Relaxed structures: Pnma CaTiO3(100) on P3221 SiO2(10-10)

2 cells of CaTiO3(100) on 3 of SiO2(10-10), with [001] along [0001]; the film is strained by +0.4% and −4.0% in the plane and +1.2% along its normal. The learned potential PET-MAD placed the film on the substrate, for up to three pairs of terminations. DFT then relaxed up to 6 Å on each side of the interface, with the rest of the substrate held and the rest of the film rigid, and the same atoms of each slab alone.

The interface (28 Ca, 174 O, 45 Si and 28 Ti atoms), relaxed in r2SCAN+rVV10:
275
Lattice="0 5.3827 0 -14.622 0 0 0 0 53.76" pbc="T T F"
O -10.149 4.505 6.633
O -5.275 4.505 6.633
O -0.401 4.505 6.633
Si -9.779 3.753 7.884
Si -4.905 3.753 7.884
Si -0.031 3.753 7.884
O -10.487 2.419 8.426
O -5.613 2.419 8.426
O -0.739 2.419 8.426
O -13.547 4.196 8.98
O -8.673 4.196 8.98
O -3.799 4.196 8.98
O -12.494 1.178 9.57
O -7.62 1.178 9.57
O -2.746 1.178 9.57
Si -11.027 1.794 9.816
Si -6.153 1.794 9.816
Si -1.279 1.794 9.816
Si -13.462 5.38 10.091
Si -8.588 5.38 10.091
Si -3.714 5.38 10.091
O -10.067 0.599 10.322
O -5.193 0.599 10.322
O -0.319 0.599 10.322
O -11.06 2.972 10.918
O -6.186 2.972 10.918
O -1.312 2.972 10.918
O -12.926 4.76 11.475
O -8.052 4.76 11.475
O -3.178 4.76 11.475
Si -12.003 3.579 12.078
Si -7.129 3.579 12.078
Si -2.255 3.579 12.078
O -12.946 2.396 12.642
O -8.072 2.396 12.642
O -3.198 2.396 12.642
O -11.078 4.193 13.243
O -6.204 4.193 13.243
O -1.33 4.193 13.243
O -10.093 1.19 13.811
O -5.219 1.19 13.811
O -0.345 1.19 13.811
Si -13.49 1.794 14.037
Si -8.616 1.794 14.037
Si -3.742 1.794 14.037
Si -11.053 0 14.337
Si -6.179 0 14.337
Si -1.305 0 14.337
O -12.53 0.604 14.563
O -7.656 0.604 14.563
O -2.782 0.604 14.563
O -13.515 2.984 15.131
O -8.641 2.984 15.131
O -3.767 2.984 15.131
O -10.51 4.779 15.729
O -5.636 4.779 15.729
O -0.762 4.779 15.729
Si -14.449 3.588 16.298
Si -9.575 3.588 16.298
Si -4.701 3.588 16.298
O -10.51 2.398 16.866
O -5.636 2.398 16.866
O -0.762 2.398 16.866
O -13.515 4.193 17.464
O -8.641 4.193 17.464
O -3.767 4.193 17.464
O -12.53 1.19 18.032
O -7.656 1.19 18.032
O -2.782 1.19 18.032
Si -11.053 1.794 18.258
Si -6.179 1.794 18.258
Si -1.305 1.794 18.258
Si -13.49 0 18.558
Si -8.616 0 18.558
Si -3.742 0 18.558
O -10.093 0.604 18.784
O -5.219 0.604 18.784
O -0.345 0.604 18.784
O -11.078 2.984 19.352
O -6.204 2.984 19.352
O -1.33 2.984 19.352
O -12.947 4.779 19.95
O -8.073 4.779 19.95
O -3.199 4.779 19.95
Si -12.012 3.588 20.519
Si -7.138 3.588 20.519
Si -2.264 3.588 20.519
O -12.947 2.398 21.087
O -8.073 2.398 21.087
O -3.199 2.398 21.087
O -11.078 4.193 21.685
O -6.204 4.193 21.685
O -1.33 4.193 21.685
O -10.093 1.19 22.253
O -5.219 1.19 22.253
O -0.345 1.19 22.253
Si -13.49 1.794 22.479
Si -8.616 1.794 22.479
Si -3.742 1.794 22.479
Si -11.033 0.007 22.763
Si -1.309 0.006 22.761
Si -6.159 5.372 22.797
O -12.518 0.6 22.995
O -7.642 0.597 22.997
O -2.786 0.594 22.98
O -8.665 2.903 23.648
O -3.823 2.963 23.555
O -13.573 2.89 23.711
O -0.712 4.814 24.126
O -10.332 4.867 24.09
O -5.589 4.763 24.194
Si -4.727 3.507 24.769
Si -9.509 3.677 24.78
Si -14.359 3.763 24.837
O -5.734 2.416 25.403
O -10.713 2.84 25.463
O -0.681 2.899 25.824
O -13.355 4.632 25.792
O -2.349 0.849 25.869
O -3.581 3.857 25.86
O -8.452 4.066 25.958
O -10.032 0.556 26.41
Si -10.82 1.904 26.747
Si -3.268 5.182 26.704
O -7.427 0.97 26.775
Si -5.921 1.581 26.792
Si -1.43 1.833 26.764
O -4.719 0.489 26.874
O -12.385 1.499 26.961
Si -8.652 5.318 26.978
Si -13.402 0.23 27.073
O -0.22 0.908 27.384
O -2.317 2.278 28.039
O -5.646 2.442 28.113
O -10.25 2.432 28.157
O -2.571 4.928 28.153
O -13.071 4.905 28.474
O -9.054 5.009 28.529
O -6.19 5.112 28.831
Ca -4.216 0.869 29.348
O -0.373 3.225 29.455
Ca -11.246 0.711 29.569
Ti -2.312 3.498 29.555
Ti -5.966 3.592 29.603
O -7.766 2.965 29.734
Ti -9.52 3.428 29.689
Ca -0.501 0.853 29.808
Ti -13.233 3.543 29.894
O -4.088 3.85 29.914
O -11.364 3.903 30.019
Ca -7.681 0.757 30.066
O -12.97 1.827 30.634
O -2.517 1.937 30.754
O -5.592 1.842 30.935
O -9.847 1.926 30.885
O -1.886 4.705 31.09
O -13.578 4.572 31.331
O -9.243 4.65 31.256
O -6.213 4.569 31.398
O -0.407 1.285 32.249
Ca -4.146 3.398 32.173
Ca -11.29 3.474 32.275
Ti -5.872 0.763 32.422
Ti -2.265 0.789 32.362
O -7.739 1.226 32.429
O -11.421 0.373 32.486
Ti -13.245 0.816 32.48
Ti -9.534 0.781 32.454
O -4.03 0.287 32.585
Ca -7.707 3.502 32.681
Ca -0.528 3.534 32.672
O -9.9 2.299 33.642
O -2.543 2.337 33.562
O -12.907 2.36 33.56
O -5.561 2.304 33.651
O -9.299 4.992 34.003
O -1.887 5.012 33.965
O -13.528 5.059 34.005
O -6.218 5.003 34.071
Ca -11.389 0.819 34.94
Ca -4.078 0.819 34.94
O -7.735 3.009 35.064
O -0.424 3.009 35.064
Ti -13.218 3.468 35.182
Ti -9.562 3.47 35.182
Ti -5.907 3.468 35.182
Ti -2.251 3.47 35.182
O -11.391 3.927 35.298
O -4.08 3.927 35.298
Ca -7.735 0.735 35.423
Ca -0.424 0.735 35.423
O -12.903 1.921 36.356
O -9.877 1.919 36.354
O -5.592 1.921 36.356
O -2.566 1.919 36.354
O -13.535 4.611 36.762
O -9.249 4.614 36.762
O -6.224 4.611 36.762
O -1.938 4.614 36.762
Ca -11.391 3.425 37.696
Ca -4.08 3.425 37.696
O -7.735 1.235 37.821
O -0.424 1.235 37.821
Ti -13.217 0.778 37.937
Ti -9.562 0.776 37.937
Ti -5.906 0.778 37.937
Ti -2.251 0.776 37.937
O -11.39 0.318 38.053
O -4.079 0.318 38.053
Ca -7.734 3.512 38.18
Ca -0.423 3.512 38.18
O -12.903 2.326 39.111
O -9.879 2.324 39.111
O -5.592 2.326 39.111
O -2.568 2.324 39.111
O -13.531 5.014 39.517
O -9.248 5.019 39.52
O -6.22 5.014 39.517
O -1.937 5.019 39.52
Ca -11.389 0.819 40.451
Ca -4.078 0.819 40.451
O -7.735 3.009 40.576
O -0.424 3.009 40.576
Ti -13.218 3.468 40.694
Ti -9.562 3.47 40.693
Ti -5.907 3.468 40.694
Ti -2.251 3.47 40.693
O -11.391 3.927 40.81
O -4.08 3.927 40.81
Ca -7.735 0.735 40.935
Ca -0.424 0.735 40.935
O -12.903 1.921 41.867
O -9.877 1.919 41.866
O -5.592 1.921 41.867
O -2.566 1.919 41.866
O -13.552 4.605 42.278
O -9.23 4.603 42.279
O -6.241 4.605 42.278
O -1.919 4.603 42.279
Ca -11.39 3.373 43.161
Ca -4.079 3.373 43.161
O -7.735 1.245 43.329
O -0.424 1.245 43.329
O -11.39 0.354 43.548
O -4.079 0.354 43.548
Ti -13.241 0.688 43.47
Ti -9.538 0.687 43.469
Ti -5.93 0.688 43.47
Ti -2.227 0.687 43.469
Ca -7.734 3.507 43.718
Ca -0.423 3.507 43.718
O -12.973 2.389 44.602
O -9.807 2.389 44.602
O -5.662 2.389 44.602
O -2.496 2.389 44.602
O -13.473 5.045 45.022
O -9.309 5.045 45.023
O -6.162 5.045 45.022
O -1.998 5.045 45.023
Ca -11.39 0.598 45.985
Ca -4.079 0.598 45.985
Ti -13.155 3.154 46.255
Ti -9.626 3.155 46.254
Ti -5.844 3.154 46.255
Ti -2.315 3.155 46.254
Ca -7.736 0.539 46.487
Ca -0.425 0.539 46.487
O -7.734 3.528 46.542
O -0.423 3.528 46.542
O -11.39 3.819 46.614
O -4.079 3.819 46.614
O -13.126 1.646 47.141
O -9.656 1.649 47.141
O -5.815 1.646 47.141
O -2.345 1.649 47.141

The strained slab of Pnma CaTiO3(100) alone (28 Ca, 84 O and 28 Ti atoms), relaxed in r2SCAN+rVV10:
140
Lattice="0 5.3827 0 -14.622 0 0 0 0 32" pbc="T T F"
O -13.319 5.261 6.794
O -9.463 5.261 6.794
O -6.008 5.261 6.794
O -2.152 5.261 6.794
O -7.736 3.075 7.319
O -0.424 3.075 7.319
Ca -11.391 0.978 7.449
Ca -4.08 0.977 7.449
O -11.391 3.399 7.423
O -4.08 3.399 7.425
Ti -13.29 3.756 7.679
Ti -9.492 3.756 7.679
Ti -5.979 3.755 7.679
Ti -2.181 3.756 7.679
Ca -7.735 0.917 7.97
Ca -0.424 0.917 7.97
O -12.969 1.863 8.904
O -9.813 1.864 8.903
O -5.659 1.863 8.903
O -2.502 1.863 8.903
O -13.476 4.526 9.33
O -9.307 4.526 9.33
O -6.165 4.526 9.33
O -1.995 4.526 9.33
Ca -11.392 3.401 10.192
Ca -4.081 3.401 10.191
O -7.736 1.17 10.401
O -0.425 1.17 10.401
Ti -13.192 0.847 10.47
Ti -9.59 0.848 10.469
Ti -5.881 0.847 10.47
Ti -2.279 0.848 10.469
O -11.391 0.275 10.601
O -4.08 0.275 10.601
Ca -7.736 3.543 10.781
Ca -0.425 3.543 10.781
O -12.882 2.313 11.645
O -9.9 2.314 11.644
O -5.571 2.313 11.645
O -2.589 2.314 11.644
O -13.536 4.99 12.077
O -9.247 4.99 12.077
O -6.225 4.99 12.077
O -1.936 4.99 12.077
Ca -11.39 0.823 12.999
Ca -4.079 0.823 12.999
O -7.736 3.013 13.124
O -0.425 3.013 13.124
Ti -13.219 3.471 13.242
Ti -9.563 3.474 13.242
Ti -5.908 3.471 13.242
Ti -2.252 3.474 13.242
O -11.392 3.931 13.358
O -4.081 3.931 13.358
Ca -7.736 0.739 13.483
Ca -0.425 0.739 13.483
O -12.904 1.924 14.415
O -9.878 1.922 14.414
O -5.593 1.924 14.415
O -2.567 1.922 14.414
O -13.536 4.615 14.822
O -9.25 4.617 14.822
O -6.225 4.615 14.822
O -1.939 4.617 14.822
Ca -11.392 3.429 15.756
Ca -4.081 3.429 15.756
O -7.736 1.238 15.881
O -0.425 1.238 15.881
Ti -13.218 0.782 15.997
Ti -9.563 0.78 15.997
Ti -5.907 0.782 15.997
Ti -2.252 0.78 15.997
O -11.391 0.322 16.112
O -4.08 0.322 16.112
Ca -7.735 3.516 16.24
Ca -0.424 3.516 16.24
O -12.904 2.33 17.171
O -9.88 2.328 17.171
O -5.593 2.33 17.171
O -2.569 2.328 17.171
O -13.532 5.018 17.577
O -9.249 5.023 17.58
O -6.221 5.018 17.577
O -1.938 5.023 17.58
Ca -11.39 0.823 18.511
Ca -4.079 0.823 18.511
O -7.736 3.013 18.636
O -0.425 3.013 18.636
Ti -13.219 3.471 18.754
Ti -9.563 3.474 18.753
Ti -5.908 3.471 18.754
Ti -2.252 3.474 18.753
O -11.392 3.931 18.87
O -4.081 3.931 18.87
Ca -7.736 0.739 18.994
Ca -0.425 0.739 18.994
O -12.904 1.924 19.927
O -9.878 1.922 19.925
O -5.593 1.924 19.927
O -2.567 1.922 19.925
O -13.553 4.609 20.337
O -9.232 4.607 20.339
O -6.242 4.609 20.337
O -1.921 4.607 20.339
Ca -11.391 3.376 21.221
Ca -4.08 3.376 21.221
O -7.736 1.248 21.389
O -0.425 1.248 21.389
Ti -13.242 0.691 21.53
Ti -9.539 0.69 21.529
Ti -5.931 0.691 21.53
Ti -2.228 0.69 21.529
O -11.391 0.357 21.608
O -4.08 0.357 21.608
Ca -7.735 3.51 21.777
Ca -0.424 3.51 21.777
O -12.974 2.392 22.662
O -9.808 2.393 22.661
O -5.662 2.392 22.662
O -2.497 2.393 22.661
O -13.474 5.049 23.082
O -9.31 5.048 23.083
O -6.163 5.049 23.082
O -1.999 5.048 23.083
Ca -11.391 0.601 24.045
Ca -4.08 0.601 24.045
Ti -13.156 3.158 24.315
Ti -9.627 3.159 24.314
Ti -5.845 3.158 24.315
Ti -2.316 3.159 24.314
Ca -7.737 0.542 24.547
Ca -0.426 0.542 24.547
O -7.735 3.531 24.602
O -0.424 3.531 24.602
O -11.391 3.823 24.674
O -4.08 3.823 24.674
O -13.127 1.65 25.201
O -5.816 1.65 25.201
O -9.657 1.652 25.201
O -2.346 1.652 25.201

The interface (28 Ca, 174 O, 45 Si and 28 Ti atoms), relaxed in r2SCAN+rVV10:
275
Lattice="0 5.3827 0 -14.622 0 0 0 0 53.76" pbc="T T F"
O -13.638 3.945 6.871
O -8.764 3.945 6.871
O -3.89 3.945 6.871
O -11.87 0.761 7.11
O -6.996 0.761 7.11
O -2.122 0.761 7.11
Si -13.154 5.165 7.66
Si -8.28 5.165 7.66
Si -3.406 5.165 7.66
Si -10.784 1.584 7.878
Si -5.91 1.584 7.878
Si -1.036 1.584 7.878
O -14.216 1.032 7.967
O -9.342 1.032 7.967
O -4.468 1.032 7.967
O -11.064 2.802 8.823
O -6.19 2.802 8.823
O -1.316 2.802 8.823
O -12.652 4.863 9.225
O -7.778 4.863 9.225
O -2.904 4.863 9.225
Si -11.986 3.586 9.92
Si -7.112 3.586 9.92
Si -2.238 3.586 9.92
O -12.996 2.469 10.495
O -8.122 2.469 10.495
O -3.248 2.469 10.495
O -11.05 4.16 11.106
O -6.176 4.16 11.106
O -1.302 4.16 11.106
O -10.09 1.18 11.629
O -5.216 1.18 11.629
O -0.342 1.18 11.629
Si -13.493 1.802 11.874
Si -8.619 1.802 11.874
Si -3.745 1.802 11.874
Si -11.053 0 12.175
Si -6.179 0 12.175
Si -1.305 0 12.175
O -12.53 0.604 12.401
O -7.656 0.604 12.401
O -2.782 0.604 12.401
O -13.515 2.984 12.969
O -8.641 2.984 12.969
O -3.767 2.984 12.969
O -10.51 4.779 13.568
O -5.636 4.779 13.568
O -0.762 4.779 13.568
Si -14.449 3.588 14.136
Si -9.575 3.588 14.136
Si -4.701 3.588 14.136
O -10.51 2.398 14.704
O -5.636 2.398 14.704
O -0.762 2.398 14.704
O -13.515 4.193 15.302
O -8.641 4.193 15.302
O -3.767 4.193 15.302
O -12.53 1.19 15.87
O -7.656 1.19 15.87
O -2.782 1.19 15.87
Si -11.053 1.794 16.096
Si -6.179 1.794 16.096
Si -1.305 1.794 16.096
Si -13.49 0 16.396
Si -8.616 0 16.396
Si -3.742 0 16.396
O -10.093 0.604 16.622
O -5.219 0.604 16.622
O -0.345 0.604 16.622
O -11.078 2.984 17.191
O -6.204 2.984 17.191
O -1.33 2.984 17.191
O -12.947 4.779 17.788
O -8.073 4.779 17.788
O -3.199 4.779 17.788
Si -12.012 3.588 18.357
Si -7.138 3.588 18.357
Si -2.264 3.588 18.357
O -12.947 2.398 18.925
O -8.073 2.398 18.925
O -3.199 2.398 18.925
O -11.078 4.193 19.523
O -6.204 4.193 19.523
O -1.33 4.193 19.523
O -10.093 1.19 20.091
O -5.219 1.19 20.091
O -0.345 1.19 20.091
Si -13.49 1.794 20.317
Si -8.616 1.794 20.317
Si -3.742 1.794 20.317
Si -11.053 0 20.617
Si -6.179 0 20.617
Si -1.305 0 20.617
O -12.53 0.604 20.843
O -7.656 0.604 20.843
O -2.782 0.604 20.843
O -13.515 2.984 21.412
O -8.641 2.984 21.412
O -3.767 2.984 21.412
O -10.543 4.781 22.011
O -5.642 4.752 22.005
O -0.743 4.792 22.015
Si -9.587 3.605 22.549
Si -14.386 3.635 22.586
Si -4.684 3.596 22.616
O -10.504 2.38 23.085
O -0.647 2.443 23.21
O -5.585 2.451 23.339
O -8.634 4.287 23.65
O -13.351 4.253 23.662
O -3.765 4.256 23.762
O -2.674 1.195 24.233
O -12.449 1.227 24.544
Si -1.191 1.731 24.541
O -7.459 1.09 24.564
Si -10.986 1.91 24.551
Si -6.048 1.851 24.776
Si -8.6 5.371 24.839
Si -3.592 0.029 24.878
Si -13.385 5.321 24.873
O -0.268 0.489 25.011
O -9.98 0.778 25.105
O -4.989 0.738 25.294
O -10.922 3.263 25.441
O -1.174 2.784 25.745
O -6.222 3.06 25.869
O -8.404 4.528 26.196
O -2.847 4.786 26.16
O -12.968 4.591 26.263
Si -11.666 3.736 26.812
Si -1.988 3.596 26.878
Si -7.335 3.566 26.959
O -7.945 2.286 27.74
O -11.73 2.377 27.709
O -2.918 2.583 27.749
O -0.862 4.317 27.811
O -11.005 4.766 27.876
O -7.049 4.568 28.23
Ca -9.137 0.475 28.53
O -4.142 4.886 28.509
Ca -12.858 0.714 28.8
Ca -2.223 0.654 28.835
O -13.113 3.876 29.236
O -5.667 2.678 29.439
Ti -3.854 3.409 29.371
O -0.25 1.666 29.54
Ti -11.197 3.312 29.494
Ti -0.268 3.457 29.487
Ti -7.464 3.103 29.605
O -9.391 3.708 29.619
Ca -5.739 0.445 29.682
O -2.085 3.854 29.935
O -11.083 1.63 30.273
O -7.934 1.496 30.456
O -3.509 1.597 30.595
O -7.262 4.261 31.078
O -4.28 4.351 31.13
O -11.454 4.24 31.155
O -0.038 4.181 31.287
O -13.104 0.996 31.91
Ca -9.411 3.219 31.969
Ti -11.285 0.466 32.121
Ti -3.89 0.566 32.077
O -5.782 1.002 32.054
Ca -2.203 3.249 32.086
Ti -7.577 0.53 32.197
O -9.441 0.145 32.298
O -2.039 0.175 32.349
Ti -0.193 0.352 32.295
Ca -13.025 3.167 32.487
Ca -5.703 3.264 32.494
O -10.972 2.09 33.311
O -7.907 2.073 33.34
O -0.532 2.109 33.336
O -3.651 2.05 33.399
O -4.211 4.735 33.804
O -14.539 4.809 33.841
O -11.58 4.796 33.757
O -7.302 4.766 33.766
Ca -9.415 0.555 34.703
Ca -2.103 0.555 34.703
O -13.072 2.745 34.827
O -5.761 2.745 34.827
Ti -11.243 3.203 34.945
Ti -7.588 3.206 34.945
Ti -3.932 3.203 34.945
Ti -0.277 3.206 34.945
O -9.416 3.663 35.061
O -2.105 3.663 35.061
Ca -13.071 0.471 35.186
Ca -5.76 0.471 35.186
O -10.929 1.656 36.118
O -7.902 1.654 36.117
O -3.618 1.656 36.118
O -0.591 1.654 36.117
O -14.586 4.349 36.525
O -11.56 4.347 36.525
O -7.275 4.349 36.525
O -4.249 4.347 36.525
Ca -9.416 3.161 37.459
Ca -2.105 3.161 37.459
O -13.071 0.97 37.584
O -5.76 0.97 37.584
Ti -11.242 0.513 37.7
Ti -7.588 0.512 37.7
Ti -3.931 0.513 37.7
Ti -0.277 0.512 37.7
O -9.415 0.054 37.816
O -2.104 0.054 37.816
Ca -13.07 3.248 37.943
Ca -5.759 3.248 37.943
O -10.929 2.062 38.874
O -7.904 2.06 38.874
O -3.618 2.062 38.874
O -0.593 2.06 38.874
O -11.556 4.75 39.28
O -4.246 4.75 39.28
O -14.584 4.754 39.283
O -7.273 4.754 39.283
Ca -9.415 0.555 40.214
Ca -2.103 0.555 40.214
O -13.072 2.745 40.339
O -5.761 2.745 40.339
Ti -11.243 3.203 40.457
Ti -7.588 3.206 40.456
Ti -3.932 3.203 40.457
Ti -0.277 3.206 40.456
O -9.416 3.663 40.573
O -2.105 3.663 40.573
Ca -13.071 0.471 40.698
Ca -5.76 0.471 40.698
O -10.929 1.656 41.63
O -7.902 1.654 41.629
O -3.618 1.656 41.63
O -0.591 1.654 41.629
O -14.567 4.339 42.042
O -11.577 4.341 42.04
O -7.256 4.339 42.042
O -4.266 4.341 42.04
Ca -9.415 3.108 42.924
Ca -2.104 3.108 42.924
O -13.071 0.98 43.092
O -5.76 0.98 43.092
Ti -11.267 0.423 43.233
Ti -7.563 0.422 43.232
Ti -3.956 0.423 43.233
Ti -0.252 0.422 43.232
O -9.416 0.089 43.311
O -2.105 0.089 43.311
Ca -13.07 3.242 43.48
Ca -5.759 3.242 43.48
O -10.998 2.124 44.365
O -7.832 2.125 44.364
O -3.687 2.124 44.365
O -0.521 2.125 44.364
O -11.498 4.781 44.785
O -7.334 4.78 44.786
O -4.187 4.781 44.785
O -0.023 4.78 44.786
Ca -9.415 0.333 45.748
Ca -2.104 0.333 45.748
Ti -11.18 2.89 46.018
Ti -7.651 2.891 46.017
Ti -3.869 2.89 46.018
Ti -0.34 2.891 46.017
Ca -13.072 0.274 46.25
Ca -5.761 0.274 46.25
O -13.071 3.263 46.305
O -5.76 3.263 46.305
O -9.415 3.555 46.377
O -2.104 3.555 46.377
O -11.151 1.382 46.904
O -7.681 1.384 46.904
O -3.84 1.382 46.904
O -0.37 1.384 46.904
